Relaxed structures: Im-3m Li(110) on I41md NbAs(101)

12 cells of Li(110) on 5 of NbAs(101), with [001] along [1-5-1]; the film is strained by +1.5% and +1.5% in the plane and −1.1% along its normal. The learned potential PET-MAD placed the film on the substrate, for up to three pairs of terminations. DFT then relaxed up to 6 Å on each side of the interface, with the rest of the substrate held and the rest of the film rigid, and the same atoms of each slab alone.

The interface (As40Li60Nb40), relaxed in r2SCAN+rVV10:
140
Lattice="-8.6339 -6.1083 0 8.6339 -6.1083 0 0 0 36" pbc="T T F"
Nb -5.182 -8.361 6.535
Nb -1.729 -8.361 6.535
Nb 1.725 -8.361 6.535
Nb 5.178 -8.361 6.535
Nb -0.002 -2.252 6.535
Nb -6.905 -6.129 7.234
Nb -3.452 -6.129 7.234
Nb 0.002 -6.129 7.234
Nb 3.455 -6.129 7.234
Nb 6.909 -6.129 7.234
As 0.001 -10.17 7.54
As -5.18 -4.061 7.54
As -1.726 -4.061 7.54
As 1.727 -4.061 7.54
As 5.181 -4.061 7.54
As -5.18 -7.309 8.744
As -1.726 -7.309 8.744
As 1.727 -7.309 8.744
As 5.181 -7.309 8.744
As 0 -1.2 8.744
Nb -1.727 -9.759 9.611
Nb 1.726 -9.759 9.611
Nb -3.454 -3.651 9.611
Nb -0.001 -3.651 9.611
Nb 3.453 -3.651 9.611
Nb -6.905 -6.916 10.587
Nb -3.451 -6.916 10.587
Nb 0.002 -6.916 10.587
Nb 3.456 -6.916 10.587
Nb 6.909 -6.916 10.587
As 0 -11.113 11.048
As -5.181 -5.005 11.048
As -1.727 -5.005 11.048
As 1.726 -5.005 11.048
As 5.18 -5.005 11.048
As -5.18 -8.387 11.885
As -1.727 -8.387 11.885
As 1.727 -8.387 11.885
As 5.18 -8.387 11.885
As 0 -2.279 11.885
Nb -1.727 -10.763 12.985
Nb 1.727 -10.763 12.985
Nb -3.454 -4.655 12.985
Nb 0 -4.655 12.985
Nb 3.454 -4.655 12.985
Nb -3.442 -7.942 13.814
Nb 0.004 -7.94 13.816
Nb 3.45 -7.941 13.818
Nb -1.738 -1.834 13.813
Nb 1.727 -1.837 13.812
As -0.005 -12.168 14.379
As -5.174 -6.059 14.381
As -1.725 -6.056 14.389
As 1.726 -6.054 14.382
As 5.178 -6.056 14.387
As -1.703 -9.355 15.186
As 1.726 -9.35 15.192
As 3.474 -3.251 15.158
As -3.473 -3.248 15.187
As -0.024 -3.248 15.162
Nb -6.907 -5.593 16.312
Nb -3.444 -5.585 16.336
Nb 0.008 -5.578 16.323
Nb 3.446 -5.58 16.325
Nb 6.898 -5.588 16.325
Nb 1.727 -2.753 17.018
Nb -3.434 -8.885 17.079
Nb 0.012 -8.929 17.142
Nb 3.446 -8.916 17.134
Nb -1.755 -2.782 17.094
As -5.177 -7.026 17.672
As -1.695 -7.011 17.726
As 1.725 -7.018 17.72
As 5.153 -7.011 17.729
As -0.002 -0.913 17.679
As 0.042 -4.099 18.444
As 3.417 -4.107 18.447
As 1.766 -10.361 18.541
As -1.786 -10.311 18.529
As -3.447 -4.21 18.564
Li -6.889 -6.62 19.446
Li -3.513 -6.575 19.453
Li 6.964 -6.58 19.458
Li 3.382 -6.267 19.509
Li 0.068 -6.25 19.482
Li 1.708 -8.358 19.904
Li -1.447 -8.289 19.908
Li 4.944 -8.286 19.905
Li -0.05 -10.586 20.219
Li -1.549 -3.835 20.225
Li 5.004 -3.776 20.246
Li 1.737 -3.422 20.151
Li -5.17 -4.444 20.575
Li -5.183 -7.714 22.31
Li 0.321 -1.105 22.297
Li 0.447 -7.157 22.438
Li -2.446 -5.96 22.375
Li 6.183 -5.937 22.377
Li 3.349 -7.865 22.517
Li 3.283 -4.831 22.523
Li 0.323 -4.098 22.643
Li 1.009 -10.223 22.686
Li -2.144 -9.008 22.66
Li -2.501 -2.763 22.716
Li -0.932 -11.037 24.995
Li 1.946 -9 24.995
Li -0.932 -7.982 24.995
Li -3.81 -6.964 24.995
Li 4.824 -6.964 24.995
Li -6.688 -5.946 24.995
Li 1.946 -5.946 24.995
Li -0.932 -4.928 24.995
Li -3.81 -3.91 24.995
Li 4.824 -3.91 24.995
Li 1.946 -2.892 24.995
Li -0.932 -1.874 24.995
Li 0.514 -10.026 27.392
Li -2.364 -9.008 27.392
Li -5.242 -7.99 27.392
Li 3.392 -7.99 27.392
Li 0.514 -6.972 27.392
Li -2.364 -5.953 27.392
Li 6.27 -5.954 27.392
Li -5.242 -4.935 27.392
Li 3.392 -4.935 27.392
Li 0.514 -3.917 27.392
Li -2.364 -2.899 27.392
Li 0.514 -0.863 27.392
Li -0.931 -11.038 29.738
Li 1.947 -9.002 29.738
Li -0.931 -7.984 29.738
Li -3.809 -6.966 29.738
Li 4.825 -6.966 29.738
Li -6.687 -5.948 29.738
Li 1.947 -5.948 29.738
Li -0.931 -4.93 29.738
Li -3.809 -3.912 29.738
Li 4.825 -3.912 29.738
Li 1.947 -2.894 29.738
Li -0.931 -1.876 29.738

The strained slab of Im-3m Li(110) alone (Li60), relaxed in r2SCAN+rVV10:
60
Lattice="-8.6339 -6.1083 0 8.6339 -6.1083 0 0 0 23.04" pbc="T T F"
Li -0.932 -11.022 6.78
Li 1.946 -8.986 6.78
Li -0.932 -7.968 6.78
Li -3.81 -6.95 6.78
Li 4.824 -6.95 6.78
Li -6.688 -5.932 6.78
Li 1.946 -5.932 6.78
Li -0.932 -4.914 6.78
Li -3.81 -3.895 6.78
Li 4.824 -3.895 6.78
Li 1.946 -2.877 6.78
Li -0.932 -1.859 6.78
Li 0.512 -10.008 9.124
Li -2.366 -8.989 9.124
Li -5.244 -7.971 9.124
Li 3.39 -7.971 9.124
Li 0.512 -6.953 9.124
Li -2.366 -5.935 9.124
Li 6.268 -5.935 9.124
Li -5.244 -4.917 9.124
Li 3.39 -4.917 9.124
Li 0.512 -3.899 9.124
Li -2.366 -2.881 9.124
Li 0.512 -0.845 9.124
Li -0.932 -11.022 11.517
Li 1.946 -8.986 11.517
Li -0.932 -7.967 11.517
Li -3.81 -6.949 11.517
Li 4.824 -6.949 11.517
Li -6.688 -5.931 11.517
Li 1.946 -5.931 11.517
Li -0.932 -4.913 11.517
Li -3.81 -3.895 11.517
Li 4.824 -3.895 11.517
Li 1.946 -2.877 11.517
Li -0.932 -1.859 11.517
Li 0.514 -10.011 13.914
Li -2.364 -8.993 13.914
Li -5.242 -7.975 13.914
Li 3.392 -7.975 13.914
Li 0.514 -6.957 13.914
Li -2.364 -5.938 13.914
Li 6.27 -5.939 13.914
Li -5.242 -4.92 13.914
Li 3.392 -4.92 13.914
Li 0.514 -3.902 13.914
Li -2.364 -2.884 13.914
Li 0.514 -0.848 13.914
Li -0.931 -11.023 16.26
Li 1.947 -8.987 16.26
Li -0.931 -7.969 16.26
Li -3.809 -6.951 16.26
Li 4.825 -6.951 16.26
Li -6.687 -5.933 16.26
Li 1.947 -5.933 16.26
Li -0.931 -4.915 16.26
Li -3.809 -3.897 16.26
Li 4.825 -3.897 16.26
Li 1.947 -2.879 16.26
Li -0.931 -1.861 16.26

The interface (As40Li60Nb40), relaxed in r2SCAN+rVV10:
140
Lattice="-8.6339 -6.1083 0 8.6339 -6.1083 0 0 0 38.4" pbc="T T F"
As -5.204 -7.483 7.443
As -1.75 -7.483 7.443
As 1.703 -7.483 7.443
As 5.157 -7.483 7.443
As -0.023 -1.375 7.443
Nb -1.725 -9.634 8.713
Nb 1.729 -9.634 8.713
Nb -3.452 -3.526 8.713
Nb 0.002 -3.526 8.713
Nb 3.455 -3.526 8.713
Nb -6.91 -7.019 9.402
Nb -3.456 -7.019 9.402
Nb -0.003 -7.019 9.402
Nb 3.451 -7.019 9.402
Nb 6.904 -7.019 9.402
As 0.001 -11.181 9.934
As -5.18 -5.072 9.934
As -1.726 -5.072 9.934
As 1.727 -5.072 9.934
As 5.181 -5.072 9.934
As -5.184 -8.37 10.862
As -1.731 -8.37 10.862
As 1.723 -8.37 10.862
As 5.177 -8.37 10.862
As -0.004 -2.261 10.862
Nb -1.727 -10.768 11.917
Nb 1.727 -10.768 11.917
Nb -3.454 -4.66 11.917
Nb 0 -4.66 11.917
Nb 3.453 -4.66 11.917
Nb -3.453 -7.953 12.758
Nb 0 -7.953 12.758
Nb 3.454 -7.953 12.758
Nb -1.727 -1.845 12.758
Nb 1.727 -1.845 12.758
As 0 -12.174 13.314
As -5.18 -6.066 13.314
As -1.727 -6.066 13.314
As 1.727 -6.066 13.314
As 5.18 -6.066 13.314
As -1.727 -9.364 14.142
As 1.727 -9.364 14.142
As -3.454 -3.255 14.142
As 0 -3.255 14.142
As 3.454 -3.255 14.142
Nb -6.907 -5.63 15.249
Nb -3.453 -5.63 15.247
Nb 0 -5.63 15.249
Nb 3.453 -5.631 15.248
Nb 6.906 -5.632 15.248
Nb -3.452 -8.921 16.059
Nb 0.002 -8.921 16.06
Nb 3.452 -8.921 16.063
Nb -1.73 -2.814 16.065
Nb 1.726 -2.816 16.063
As -5.177 -7.034 16.654
As -1.725 -7.034 16.656
As 1.725 -7.031 16.663
As 5.176 -7.032 16.663
As 0.001 -0.924 16.66
As -1.725 -10.334 17.436
As 1.734 -10.335 17.445
As -3.462 -4.234 17.444
As -0.006 -4.234 17.445
As 3.459 -4.229 17.438
Nb -6.889 -6.578 18.576
Nb -3.447 -6.585 18.58
Nb -0.009 -6.584 18.584
Nb 3.439 -6.571 18.592
Nb 6.901 -6.57 18.577
Nb -0.001 -9.773 19.224
Nb -5.178 -3.68 19.246
Nb -1.744 -3.689 19.235
Nb 1.736 -3.683 19.222
Nb 5.188 -3.674 19.227
As 5.169 -7.971 20.044
As -0.001 -1.902 19.989
As -5.168 -7.975 20.054
As -1.732 -7.997 20.081
As 1.722 -7.985 20.074
Li 0.073 -11.922 20.959
Li -5.082 -5.796 21.148
Li -1.742 -5.804 21.092
Li 1.632 -5.78 21.072
Li 5.155 -5.793 21.068
Li -1.683 -10.097 21.614
Li 1.719 -10.049 21.641
Li 3.462 -3.874 21.597
Li -0.039 -3.868 21.706
Li -3.449 -3.727 21.763
Li 1.684 -1.765 21.828
Li -1.668 -1.598 21.795
Li -0.02 -8.004 21.948
Li 3.382 -7.724 21.985
Li -3.412 -7.951 22.057
Li -0.004 -11.76 23.921
Li 0.258 -5.951 24.037
Li -2.64 -5.09 24.037
Li 5.541 -4.703 23.991
Li 2.59 -4.128 24.081
Li -5.589 -4.017 24.1
Li 5.509 -7.797 24.21
Li -5.573 -7.051 24.153
Li -0.147 -2.724 24.232
Li 1.422 -11.014 26.491
Li -1.456 -9.996 26.491
Li -4.334 -8.978 26.491
Li 4.3 -8.978 26.491
Li 1.422 -7.96 26.491
Li -1.456 -6.941 26.491
Li 7.178 -6.941 26.491
Li -4.334 -5.923 26.491
Li 4.3 -5.923 26.491
Li 1.422 -4.905 26.491
Li -1.456 -3.887 26.491
Li 1.422 -1.851 26.491
Li -0.011 -12.039 28.888
Li 2.867 -10.003 28.888
Li -0.011 -8.985 28.888
Li -2.889 -7.967 28.888
Li 5.745 -7.967 28.888
Li -5.767 -6.949 28.888
Li 2.867 -6.949 28.888
Li -0.011 -5.931 28.888
Li -2.889 -4.912 28.888
Li 5.745 -4.912 28.888
Li 2.867 -3.894 28.888
Li -0.011 -2.876 28.888
Li 1.422 -11.015 31.234
Li -1.456 -9.997 31.234
Li -4.334 -8.979 31.234
Li 4.3 -8.979 31.234
Li 1.422 -7.961 31.234
Li -1.456 -6.943 31.234
Li 7.178 -6.943 31.234
Li -4.334 -5.925 31.234
Li 4.3 -5.925 31.234
Li 1.422 -4.907 31.234
Li -1.456 -3.889 31.234
Li 1.422 -1.853 31.234
